Relaxed structures: Fm-3m Cu(110) on I23 Bi12GeO20(110)

8 cells of Cu(110) on 1 of Bi12GeO20(110), with [1-12] along [1-1-1]; the film is strained by +0.2% and +0.2% in the plane and +0.1% along its normal. The learned potential PET-MAD placed the film on the substrate, for up to three pairs of terminations. DFT then relaxed up to 6 Å on each side of the interface, with the rest of the substrate held and the rest of the film rigid, and the same atoms of each slab alone.

The strained slab of Fm-3m Cu(110) alone (Cu80), relaxed in r2SCAN+rVV10:
80
Lattice="8.7578 0 0 -2.9193 8.257 0 0 0 25.6" pbc="T T F"
Cu 0.867 1.559 7.251
Cu 5.246 1.559 7.251
Cu 2.326 3.623 7.251
Cu 6.705 3.623 7.251
Cu -0.593 5.687 7.251
Cu 3.786 5.687 7.251
Cu 0.867 7.752 7.251
Cu 5.246 7.752 7.251
Cu 3.056 1.559 8.377
Cu 7.435 1.559 8.377
Cu 0.137 3.623 8.377
Cu 4.516 3.623 8.377
Cu 1.597 5.687 8.377
Cu 5.976 5.687 8.377
Cu -1.322 7.752 8.377
Cu 3.056 7.752 8.377
Cu 0.867 1.559 9.691
Cu 5.246 1.559 9.691
Cu 2.327 3.623 9.691
Cu 6.706 3.623 9.691
Cu -0.593 5.687 9.691
Cu 3.786 5.687 9.691
Cu 0.867 7.752 9.691
Cu 5.246 7.752 9.691
Cu 3.056 1.558 10.923
Cu 7.435 1.558 10.923
Cu 0.137 3.623 10.923
Cu 4.516 3.623 10.923
Cu 1.597 5.687 10.923
Cu 5.976 5.687 10.923
Cu -1.322 7.751 10.923
Cu 3.056 7.751 10.923
Cu 0.867 1.558 12.171
Cu 5.246 1.558 12.171
Cu 2.326 3.623 12.171
Cu 6.705 3.623 12.171
Cu -0.593 5.687 12.171
Cu 3.786 5.687 12.171
Cu 0.867 7.751 12.171
Cu 5.246 7.751 12.171
Cu 3.056 1.558 13.422
Cu 7.435 1.558 13.422
Cu 0.137 3.622 13.422
Cu 4.516 3.622 13.422
Cu 1.597 5.686 13.422
Cu 5.976 5.686 13.422
Cu -1.323 7.751 13.422
Cu 3.056 7.751 13.422
Cu 0.867 1.558 14.658
Cu 5.246 1.558 14.658
Cu 2.327 3.623 14.658
Cu 6.706 3.623 14.658
Cu -0.593 5.687 14.658
Cu 3.786 5.687 14.658
Cu 0.867 7.751 14.658
Cu 5.246 7.751 14.658
Cu 3.058 1.561 15.892
Cu 7.437 1.561 15.892
Cu 0.139 3.626 15.892
Cu 4.518 3.626 15.892
Cu 1.598 5.69 15.892
Cu 5.977 5.69 15.892
Cu -1.321 7.754 15.892
Cu 3.058 7.754 15.892
Cu 0.867 1.559 17.188
Cu 5.246 1.559 17.188
Cu 2.327 3.623 17.188
Cu 6.706 3.623 17.188
Cu -0.593 5.688 17.188
Cu 3.786 5.688 17.188
Cu 0.867 7.752 17.188
Cu 5.246 7.752 17.188
Cu 3.055 1.558 18.321
Cu 7.434 1.558 18.321
Cu 0.136 3.623 18.321
Cu 4.515 3.623 18.321
Cu 1.596 5.687 18.321
Cu 5.975 5.687 18.321
Cu -1.324 7.751 18.321
Cu 3.055 7.751 18.321
